Relaxed structures from a DFT study of the step O-H* + Hf(NEtMe)4 → O-Hf(NEtMe)3* + HNEtMe on amorphous SiO2 with 4.1 OH per nm²

They can include metastable forms, forms that only their symmetry keeps from distorting, and reference structures, such as a clean host or a free molecule. Many lattices were held, and may come from another functional. Learned potentials proposed many of the starting structures, and made any amorphous part.

A slab (12 H, 60 O and 29 Si atoms), relaxed in r2SCAN+rVV10 with the first 34 atoms held:
101
Lattice="12.0481 0 0 -0.1842 12.0409 0 0 0 21" pbc="T T F"
H 6.495 8.504 4.75
H 5.891 4.253 4.939
H 1.397 2.37 4.971
H 11.44 11.547 4.986
O 0.269 11.591 5.368
O 0.771 2.226 5.683
O 8.161 3.645 5.842
H 10.633 4.226 5.962
Si 6.606 3.958 6.186
Si 6.571 8.685 6.199
Si 0.771 0.764 6.404
O 7.192 10.182 6.494
H 2.94 4.14 6.634
Si 9.444 3.98 6.777
O 7.549 7.546 6.842
O 5.076 8.57 6.836
O 5.941 2.668 6.897
O 2.237 0.405 6.96
O 6.488 5.182 7.231
O 9.145 0.083 7.454
O 11.695 0.874 7.534
O 9.067 5.368 7.56
O 3.884 10.753 7.625
O 9.703 2.679 7.701
Si 7.654 6.183 7.718
Si 7.948 10.878 7.75
Si 3.326 0.06 8.097
Si 10.2 1.178 8.051
Si 4.285 9.267 8.062
O 8.806 9.659 8.397
O 2.968 8.441 8.585
O 6.863 11.426 8.851
O 5.329 9.28 9.312
O 2.308 11.819 9.435
Si 3.018 4.296 8.078
O 3.015 5.893 8.201
O 4.471 1.165 8.411
Si 5.367 2.516 8.421
O 4.387 3.75 8.74
O 1.809 3.595 8.905
O 7.321 6.419 9.287
Si 2.855 7.018 9.318
O 6.53 2.623 9.562
O 10.353 1.093 9.652
O 1.41 6.781 10.022
Si 9.197 9.473 9.965
O 10.684 9.998 10.247
O 11.73 3.28 10.297
O 4.137 7.025 10.325
Si 1.299 3.31 10.418
O 9.044 3.183 10.521
O 9.004 7.959 10.465
Si 7.108 11.491 10.455
Si 10.453 2.365 10.661
Si 7.656 7.084 10.716
Si 4.961 8.4 10.66
O 7.969 0.861 10.786
Si 7.612 2.435 10.761
Si 2.012 0.281 10.893
O 8.179 10.361 10.856
O 1.949 1.915 10.968
O 0.335 11.783 11.127
O 6.408 8 11.241
O 1.694 4.569 11.4
Si 1.182 6.119 11.49
O 5.862 11.323 11.472
O 3.962 9.254 11.596
Si 11.428 10.571 11.561
O 7.94 6.051 11.921
O 2.768 11.624 12.019
O 11.716 6.138 12.092
O 0.227 9.307 12.11
O 10.728 1.832 12.153
O 7.142 2.761 12.275
O 1.969 7.17 12.462
O 10.368 11.217 12.633
Si 3.372 10.276 12.705
Si 1.175 8.45 13.115
Si 5.955 11.278 13.126
Si 10.311 0.699 13.219
H 8.016 10.412 13.222
Si 8.235 6.463 13.48
O 9.706 7.184 13.505
O 8.753 0.93 13.564
Si 7.393 1.85 13.627
Si 11.197 6.601 13.581
O 2.281 9.499 13.632
O 7.14 10.264 13.601
O 6.231 0.73 13.696
O 4.577 10.673 13.686
H 7.031 8.346 13.879
O 7.112 7.409 14.116
O 0.155 7.749 14.171
O 8.342 5.113 14.383
O 11.275 0.953 14.495
O 11.108 5.311 14.579
H 11.839 4.692 14.655
H 9.249 4.927 14.677
H 7.54 3.7 14.819
O 7.324 2.753 14.938
H 11.182 0.396 15.271

A slab (12 H, 60 O and 29 Si atoms), relaxed in rev-vdW-DF2 with the first 34 atoms held:
101
Lattice="12.0481 0 0 -0.1842 12.0409 0 0 0 21" pbc="T T F"
H 6.495 8.504 4.75
H 5.891 4.253 4.939
H 1.397 2.37 4.971
H 11.44 11.547 4.986
O 0.269 11.591 5.368
O 0.771 2.226 5.683
O 8.161 3.645 5.842
H 10.633 4.226 5.962
Si 6.606 3.958 6.186
Si 6.571 8.685 6.199
Si 0.771 0.764 6.404
O 7.192 10.182 6.494
H 2.94 4.14 6.634
Si 9.444 3.98 6.777
O 7.549 7.546 6.842
O 5.076 8.57 6.836
O 5.941 2.668 6.897
O 2.237 0.405 6.96
O 6.488 5.182 7.231
O 9.145 0.083 7.454
O 11.695 0.874 7.534
O 9.067 5.368 7.56
O 3.884 10.753 7.625
O 9.703 2.679 7.701
Si 7.654 6.183 7.718
Si 7.948 10.878 7.75
Si 3.326 0.06 8.097
Si 10.2 1.178 8.051
Si 4.285 9.267 8.062
O 8.806 9.659 8.397
O 2.968 8.441 8.585
O 6.863 11.426 8.851
O 5.329 9.28 9.312
O 2.308 11.819 9.435
Si 3.002 4.292 8.081
O 2.949 5.9 8.192
O 4.476 1.169 8.431
Si 5.368 2.531 8.436
O 4.389 3.78 8.762
O 1.796 3.559 8.903
O 7.313 6.402 9.303
Si 2.832 7.018 9.335
O 6.534 2.644 9.584
O 10.354 1.093 9.668
Si 9.212 9.461 9.972
O 1.382 6.81 10.068
O 11.731 3.302 10.327
O 4.14 6.995 10.329
O 10.708 9.996 10.255
Si 1.311 3.306 10.443
O 9.033 7.933 10.476
Si 7.108 11.487 10.47
O 9.042 3.208 10.561
Si 10.453 2.37 10.691
Si 7.666 7.065 10.741
Si 4.96 8.388 10.67
O 7.971 0.864 10.826
Si 7.604 2.449 10.805
Si 2.036 0.273 10.918
O 8.187 10.348 10.877
O 1.977 1.916 11.01
O 0.35 11.778 11.176
O 6.416 8.001 11.267
O 1.727 4.57 11.426
Si 1.182 6.118 11.541
O 5.858 11.307 11.501
O 3.94 9.228 11.614
Si 11.43 10.56 11.602
O 7.942 6.034 11.966
O 2.809 11.629 12.053
O 10.745 1.839 12.194
O 11.708 6.114 12.159
O 0.212 9.276 12.162
O 7.116 2.779 12.324
O 1.984 7.155 12.534
Si 3.386 10.26 12.749
O 10.353 11.207 12.677
Si 1.175 8.44 13.188
H 8.067 10.397 13.233
Si 5.98 11.259 13.168
Si 10.316 0.705 13.273
Si 8.212 6.466 13.542
O 8.753 0.952 13.63
O 9.693 7.199 13.578
O 7.191 10.254 13.641
Si 7.372 1.865 13.691
Si 11.187 6.589 13.658
O 2.279 9.51 13.7
O 4.609 10.618 13.741
O 6.216 0.72 13.752
H 7.029 8.375 13.941
O 7.069 7.418 14.163
O 0.157 7.737 14.264
O 8.322 5.114 14.464
O 11.302 0.955 14.552
H 11.794 4.63 14.7
O 11.08 5.286 14.663
H 9.247 4.934 14.752
H 7.513 3.722 14.9
O 7.274 2.767 15.014
H 11.204 0.393 15.335

A slab (12 H, 60 O and 29 Si atoms), relaxed in PBEsol with the first 34 atoms held:
101
Lattice="12.0481 0 0 -0.1842 12.0409 0 0 0 21" pbc="T T F"
H 6.495 8.504 4.75
H 5.891 4.253 4.939
H 1.397 2.37 4.971
H 11.44 11.547 4.986
O 0.269 11.591 5.368
O 0.771 2.226 5.683
O 8.161 3.645 5.842
H 10.633 4.226 5.962
Si 6.606 3.958 6.186
Si 6.571 8.685 6.199
Si 0.771 0.764 6.404
O 7.192 10.182 6.494
H 2.94 4.14 6.634
Si 9.444 3.98 6.777
O 7.549 7.546 6.842
O 5.076 8.57 6.836
O 5.941 2.668 6.897
O 2.237 0.405 6.96
O 6.488 5.182 7.231
O 9.145 0.083 7.454
O 11.695 0.874 7.534
O 9.067 5.368 7.56
O 3.884 10.753 7.625
O 9.703 2.679 7.701
Si 7.654 6.183 7.718
Si 7.948 10.878 7.75
Si 3.326 0.06 8.097
Si 10.2 1.178 8.051
Si 4.285 9.267 8.062
O 8.806 9.659 8.397
O 2.968 8.441 8.585
O 6.863 11.426 8.851
O 5.329 9.28 9.312
O 2.308 11.819 9.435
Si 3.008 4.293 8.09
O 2.969 5.9 8.199
O 4.474 1.169 8.413
Si 5.368 2.527 8.43
O 4.393 3.773 8.763
O 1.801 3.576 8.919
O 7.322 6.401 9.3
Si 2.84 7.019 9.338
O 6.533 2.624 9.575
O 10.365 1.09 9.662
Si 9.202 9.465 9.973
O 1.393 6.797 10.066
O 11.731 3.299 10.332
O 4.137 7.005 10.339
O 10.697 9.987 10.264
Si 1.307 3.308 10.449
O 9.047 3.196 10.547
O 9.026 7.938 10.466
Si 7.11 11.485 10.467
Si 10.456 2.361 10.684
Si 7.664 7.074 10.735
Si 4.959 8.394 10.666
O 7.993 0.854 10.8
Si 7.614 2.43 10.782
Si 2.025 0.273 10.911
O 8.176 10.341 10.882
O 1.963 1.912 11.006
O 0.345 11.769 11.159
O 6.412 7.998 11.256
O 1.724 4.564 11.435
Si 1.197 6.116 11.542
O 5.861 11.335 11.502
O 3.961 9.242 11.619
Si 11.43 10.555 11.599
O 7.948 6.055 11.965
O 2.794 11.629 12.043
O 10.745 1.828 12.184
O 11.73 6.112 12.167
O 0.219 9.279 12.158
O 7.116 2.761 12.293
O 2 7.16 12.522
Si 3.387 10.272 12.739
O 10.364 11.201 12.677
Si 1.188 8.441 13.172
H 8.04 10.421 13.225
Si 5.97 11.286 13.164
Si 10.313 0.695 13.257
Si 8.233 6.505 13.529
O 8.746 0.926 13.594
O 9.717 7.226 13.551
O 7.166 10.262 13.633
Si 7.389 1.868 13.663
Si 11.202 6.608 13.651
O 2.29 9.509 13.686
O 4.594 10.66 13.737
O 6.222 0.739 13.765
H 7.067 8.434 13.917
O 7.112 7.475 14.149
O 0.18 7.742 14.257
O 11.274 0.958 14.546
O 8.348 5.159 14.459
H 11.759 4.656 14.729
H 9.287 5.005 14.736
O 11.058 5.326 14.673
H 7.602 3.764 14.809
O 7.345 2.809 14.957
H 11.161 0.395 15.327

A slab (9 C, 35 H, 1 Hf, 3 N, 60 O and 29 Si atoms), relaxed in r2SCAN+rVV10 with the first 34 atoms held:
137
Lattice="12.0481 0 0 -0.1842 12.0409 0 0 0 25" pbc="T T F"
H 6.495 8.504 4.75
H 5.891 4.253 4.939
H 1.397 2.37 4.971
H 11.44 11.547 4.986
O 0.269 11.59 5.368
O 0.771 2.226 5.683
O 8.161 3.645 5.842
H 10.634 4.226 5.962
Si 6.606 3.958 6.186
Si 6.571 8.685 6.199
Si 0.771 0.764 6.404
O 7.192 10.182 6.494
H 2.94 4.14 6.634
Si 9.444 3.98 6.777
O 7.549 7.546 6.842
O 5.076 8.57 6.836
O 5.941 2.668 6.898
O 2.237 0.405 6.96
O 6.488 5.182 7.231
O 9.145 0.083 7.454
O 11.695 0.874 7.534
O 9.067 5.368 7.56
O 3.884 10.753 7.625
O 9.703 2.679 7.701
Si 7.654 6.183 7.718
Si 7.948 10.878 7.75
Si 3.326 0.06 8.096
Si 10.2 1.178 8.051
Si 4.285 9.267 8.062
O 8.806 9.659 8.397
O 2.968 8.441 8.585
O 6.863 11.426 8.851
O 5.329 9.28 9.312
O 2.308 11.819 9.435
Si 3.016 4.286 8.075
O 2.993 5.881 8.212
O 4.469 1.166 8.411
Si 5.364 2.517 8.419
O 4.387 3.753 8.742
O 1.811 3.546 8.873
O 7.318 6.413 9.287
Si 2.841 7.019 9.317
O 6.525 2.617 9.559
O 10.349 1.094 9.651
O 1.387 6.801 10.008
Si 9.188 9.472 9.971
O 11.726 3.285 10.272
O 4.126 7.024 10.323
O 10.668 9.997 10.287
Si 1.294 3.299 10.39
O 9.035 3.19 10.5
O 8.997 7.956 10.461
Si 7.103 11.494 10.457
Si 10.446 2.375 10.647
Si 7.655 7.075 10.718
Si 4.96 8.393 10.657
O 7.967 0.862 10.795
Si 7.61 2.436 10.755
Si 2.001 0.269 10.892
O 8.162 10.354 10.858
O 1.931 1.907 10.975
O 0.331 11.763 11.137
O 6.402 7.986 11.242
O 1.715 4.574 11.335
Si 1.173 6.114 11.467
O 5.854 11.339 11.476
O 3.973 9.254 11.599
Si 11.404 10.577 11.604
O 7.944 6.045 11.923
O 2.755 11.615 12.026
O 10.714 1.856 12.138
O 11.724 6.099 12.094
O 0.183 9.31 12.185
O 7.134 2.774 12.264
O 1.966 7.168 12.435
Si 3.367 10.264 12.706
O 10.361 11.261 12.665
Si 1.162 8.42 13.13
Si 5.947 11.296 13.128
Si 10.325 0.75 13.252
H 8.023 10.466 13.292
Si 8.267 6.46 13.478
O 9.741 7.162 13.488
O 8.763 0.997 13.601
Si 7.383 1.881 13.627
Si 11.213 6.514 13.608
O 2.287 9.468 13.631
O 7.131 10.288 13.616
O 6.23 0.748 13.704
O 4.565 10.689 13.69
H 1.564 2.802 13.759
H 1.845 4.535 13.864
H 7.059 8.344 13.867
O 7.148 7.412 14.121
O 0.189 7.665 14.196
C 1.857 3.607 14.449
O 8.373 5.114 14.392
O 11.264 0.981 14.519
H 9.306 4.93 14.629
O 11.08 5.223 14.563
H 2.898 3.433 14.754
H 7.539 3.744 14.795
O 7.256 2.811 14.921
H 11.797 4.573 14.921
H 0.212 10.773 15.192
N 0.937 3.689 15.592
H 1.438 5.697 15.944
H 2.621 10.857 15.888
H 3.998 0.997 16.038
Hf 0.305 1.726 15.99
C 0.511 10.575 16.226
H 0.578 9.492 16.347
H 9.847 2.7 16.37
N 1.945 0.649 16.459
C 1.366 4.754 16.509
C 1.835 11.24 16.555
H 8.994 0.377 16.737
C 3.222 1.275 16.765
H 3.138 2.367 16.761
H 2.386 4.545 16.872
H 11.758 10.932 16.886
H 7.814 1.62 17.175
H 11.455 5.153 17.326
C 8.778 1.185 17.443
C 9.868 2.247 17.378
N 11.219 1.746 17.637
H 2.141 10.966 17.579
C 0.42 4.939 17.678
H 3.577 0.978 17.763
H 9.642 3.072 18.072
H 0.376 4.043 18.303
H 0.749 5.777 18.296
H 8.699 0.756 18.444
C 11.438 1.294 18.993
H 0.435 1.002 19.122
H 10.814 0.43 19.257
H 11.215 2.093 19.717

A slab (9 C, 35 H, 1 Hf, 3 N, 60 O and 29 Si atoms), relaxed in rev-vdW-DF2 with the first 34 atoms held:
137
Lattice="12.0481 0 0 -0.1842 12.0409 0 0 0 25" pbc="T T F"
H 6.495 8.504 4.75
H 5.891 4.253 4.939
H 1.397 2.37 4.971
H 11.44 11.547 4.986
O 0.269 11.59 5.368
O 0.771 2.226 5.683
O 8.161 3.645 5.842
H 10.634 4.226 5.962
Si 6.606 3.958 6.186
Si 6.571 8.685 6.199
Si 0.771 0.764 6.404
O 7.192 10.182 6.494
H 2.94 4.14 6.634
Si 9.444 3.98 6.777
O 7.549 7.546 6.842
O 5.076 8.57 6.836
O 5.941 2.668 6.898
O 2.237 0.405 6.96
O 6.488 5.182 7.231
O 9.145 0.083 7.454
O 11.695 0.874 7.534
O 9.067 5.368 7.56
O 3.884 10.753 7.625
O 9.703 2.679 7.701
Si 7.654 6.183 7.718
Si 7.948 10.878 7.75
Si 3.326 0.06 8.096
Si 10.2 1.178 8.051
Si 4.285 9.267 8.062
O 8.806 9.659 8.397
O 2.968 8.441 8.585
O 6.863 11.426 8.851
O 5.329 9.28 9.312
O 2.308 11.819 9.435
Si 2.999 4.282 8.077
O 2.925 5.887 8.203
O 4.474 1.169 8.431
Si 5.366 2.532 8.435
O 4.39 3.783 8.762
O 1.798 3.508 8.871
O 7.311 6.397 9.303
Si 2.818 7.02 9.333
O 6.531 2.638 9.582
O 10.351 1.094 9.667
Si 9.204 9.461 9.978
O 1.358 6.834 10.051
O 11.726 3.309 10.302
O 4.128 6.994 10.327
O 10.693 9.997 10.291
Si 1.305 3.296 10.413
O 9.034 3.215 10.544
O 9.027 7.931 10.472
Si 7.104 11.489 10.472
Si 10.447 2.38 10.679
Si 7.666 7.057 10.743
Si 4.959 8.38 10.666
O 7.972 0.865 10.833
Si 7.603 2.45 10.799
Si 2.025 0.264 10.918
O 8.17 10.341 10.879
O 1.956 1.909 11.018
O 0.348 11.758 11.19
O 6.41 7.986 11.269
O 1.749 4.579 11.356
Si 1.173 6.116 11.515
O 5.853 11.323 11.508
O 3.951 9.231 11.615
Si 11.407 10.564 11.643
O 7.95 6.028 11.968
O 2.8 11.626 12.061
O 10.736 1.86 12.18
O 11.72 6.079 12.16
O 0.168 9.277 12.231
O 7.107 2.789 12.315
O 1.987 7.154 12.502
Si 3.383 10.252 12.747
O 10.346 11.247 12.709
Si 1.165 8.41 13.199
Si 5.975 11.275 13.172
Si 10.335 0.752 13.305
H 8.08 10.452 13.312
Si 8.256 6.455 13.54
O 9.738 7.173 13.562
O 8.768 1.02 13.669
Si 7.367 1.894 13.69
Si 11.213 6.5 13.69
O 2.284 9.483 13.696
O 7.184 10.273 13.658
O 4.598 10.636 13.746
O 6.22 0.736 13.765
H 1.595 2.804 13.803
H 1.922 4.544 13.924
H 7.063 8.359 13.939
O 7.117 7.408 14.179
O 0.203 7.652 14.289
C 1.905 3.604 14.506
O 8.374 5.101 14.463
O 11.292 0.967 14.578
H 9.323 4.927 14.705
O 11.075 5.198 14.651
H 2.948 3.401 14.82
H 7.524 3.76 14.876
O 7.213 2.821 14.998
H 11.827 4.548 15.007
H 0.174 10.734 15.353
N 0.976 3.699 15.649
H 1.547 5.696 16.022
H 2.614 10.806 16.019
Hf 0.334 1.723 16.055
H 4.032 0.944 16.163
H 9.83 2.686 16.444
C 0.496 10.545 16.391
H 0.569 9.454 16.52
N 1.958 0.627 16.565
C 1.433 4.745 16.585
C 1.831 11.213 16.691
H 9.027 0.33 16.835
H 3.171 2.35 16.846
C 3.241 1.249 16.877
H 2.449 4.495 16.959
H 11.75 10.908 17.069
H 7.818 1.564 17.276
H 11.525 5.233 17.397
C 8.801 1.146 17.542
C 9.871 2.234 17.459
N 11.239 1.764 17.709
H 2.149 10.958 17.725
C 0.484 4.965 17.754
H 3.58 0.969 17.895
H 9.632 3.063 18.16
H 0.396 4.062 18.378
H 0.853 5.789 18.383
H 8.735 0.719 18.555
C 11.486 1.327 19.07
H 0.498 1.055 19.191
H 10.878 0.445 19.353
H 11.252 2.134 19.796

A slab (9 C, 35 H, 1 Hf, 3 N, 60 O and 29 Si atoms), relaxed in PBEsol with the first 34 atoms held:
137
Lattice="12.0481 0 0 -0.1842 12.0409 0 0 0 25" pbc="T T F"
H 6.495 8.504 4.75
H 5.891 4.253 4.939
H 1.397 2.37 4.971
H 11.44 11.547 4.986
O 0.269 11.59 5.368
O 0.771 2.226 5.683
O 8.161 3.645 5.842
H 10.634 4.226 5.962
Si 6.606 3.958 6.186
Si 6.571 8.685 6.199
Si 0.771 0.764 6.404
O 7.192 10.182 6.494
H 2.94 4.14 6.634
Si 9.444 3.98 6.777
O 7.549 7.546 6.842
O 5.076 8.57 6.836
O 5.941 2.668 6.898
O 2.237 0.405 6.96
O 6.488 5.182 7.231
O 9.145 0.083 7.454
O 11.695 0.874 7.534
O 9.067 5.368 7.56
O 3.884 10.753 7.625
O 9.703 2.679 7.701
Si 7.654 6.183 7.718
Si 7.948 10.878 7.75
Si 3.326 0.06 8.096
Si 10.2 1.178 8.051
Si 4.285 9.267 8.062
O 8.806 9.659 8.397
O 2.968 8.441 8.585
O 6.863 11.426 8.851
O 5.329 9.28 9.312
O 2.308 11.819 9.435
Si 3.014 4.289 8.088
O 2.982 5.895 8.196
O 4.474 1.167 8.414
Si 5.368 2.524 8.427
O 4.396 3.77 8.767
O 1.807 3.556 8.904
O 7.315 6.398 9.297
Si 2.839 7.017 9.332
O 6.538 2.613 9.564
O 10.364 1.089 9.661
O 1.385 6.794 10.036
Si 9.187 9.461 9.979
O 11.731 3.295 10.314
O 4.132 7.006 10.339
O 10.673 9.998 10.294
Si 1.305 3.306 10.433
O 9.045 3.197 10.544
O 9.018 7.932 10.458
Si 7.103 11.489 10.469
Si 10.455 2.364 10.679
Si 7.665 7.058 10.737
Si 4.965 8.387 10.664
O 8.003 0.851 10.801
Si 7.616 2.427 10.772
Si 2.01 0.267 10.905
O 8.15 10.329 10.889
O 1.953 1.909 11.016
O 0.329 11.77 11.152
O 6.412 7.984 11.26
O 1.728 4.567 11.408
Si 1.173 6.118 11.514
O 5.852 11.371 11.51
O 3.986 9.247 11.628
Si 11.418 10.561 11.623
O 7.947 6.029 11.953
O 2.765 11.614 12.048
O 11.717 6.135 12.122
O 10.747 1.833 12.178
O 0.211 9.294 12.188
O 7.093 2.759 12.273
O 2.003 7.155 12.486
Si 3.374 10.259 12.739
O 10.382 11.23 12.719
Si 1.168 8.405 13.17
H 7.999 10.39 13.214
Si 5.952 11.31 13.171
Si 10.314 0.725 13.281
Si 8.295 6.453 13.518
O 9.738 7.241 13.488
O 8.748 0.972 13.611
O 7.13 10.274 13.648
Si 7.382 1.898 13.656
Si 11.193 6.511 13.667
O 2.292 9.47 13.684
O 4.562 10.702 13.744
O 6.219 0.762 13.793
H 1.475 2.839 13.879
H 7.056 8.315 13.935
H 2.086 4.486 14.157
O 7.139 7.369 14.186
O 0.195 7.675 14.256
O 8.507 5.102 14.416
O 11.217 0.962 14.605
H 9.53 5.008 14.596
O 11.057 5.223 14.6
C 1.836 3.533 14.661
H 7.722 3.809 14.751
O 7.335 2.882 14.922
H 2.764 3.128 15.103
H -0.031 4.314 15.182
H 0.12 10.73 15.291
N 0.799 3.741 15.693
Hf 0.12 1.69 16.142
H 2.532 10.929 16.064
H 1.559 5.638 16.168
H 0.605 9.341 16.28
C 0.437 10.429 16.305
H 9.618 2.669 16.361
C 1.272 4.713 16.708
C 1.683 11.173 16.737
N 1.647 0.566 16.78
H 3.673 1.226 16.898
H 8.702 0.405 17.03
H 11.646 10.627 16.997
H 7.565 1.76 17.244
H 2.197 4.324 17.176
H 11.362 5.434 17.252
C 2.708 1.297 17.441
C 9.636 2.325 17.42
H 2.462 2.377 17.522
C 8.508 1.324 17.61
N 10.969 1.811 17.731
C 0.213 5.025 17.742
H 1.989 10.837 17.753
H 9.444 3.239 18.025
H 11.97 4.124 18.308
H 2.871 0.927 18.476
H 0.591 5.779 18.451
H 8.379 1.046 18.67
C 11.146 1.419 19.11
H 0.138 1.097 19.284
H 10.482 0.581 19.4
H 10.925 2.265 19.796
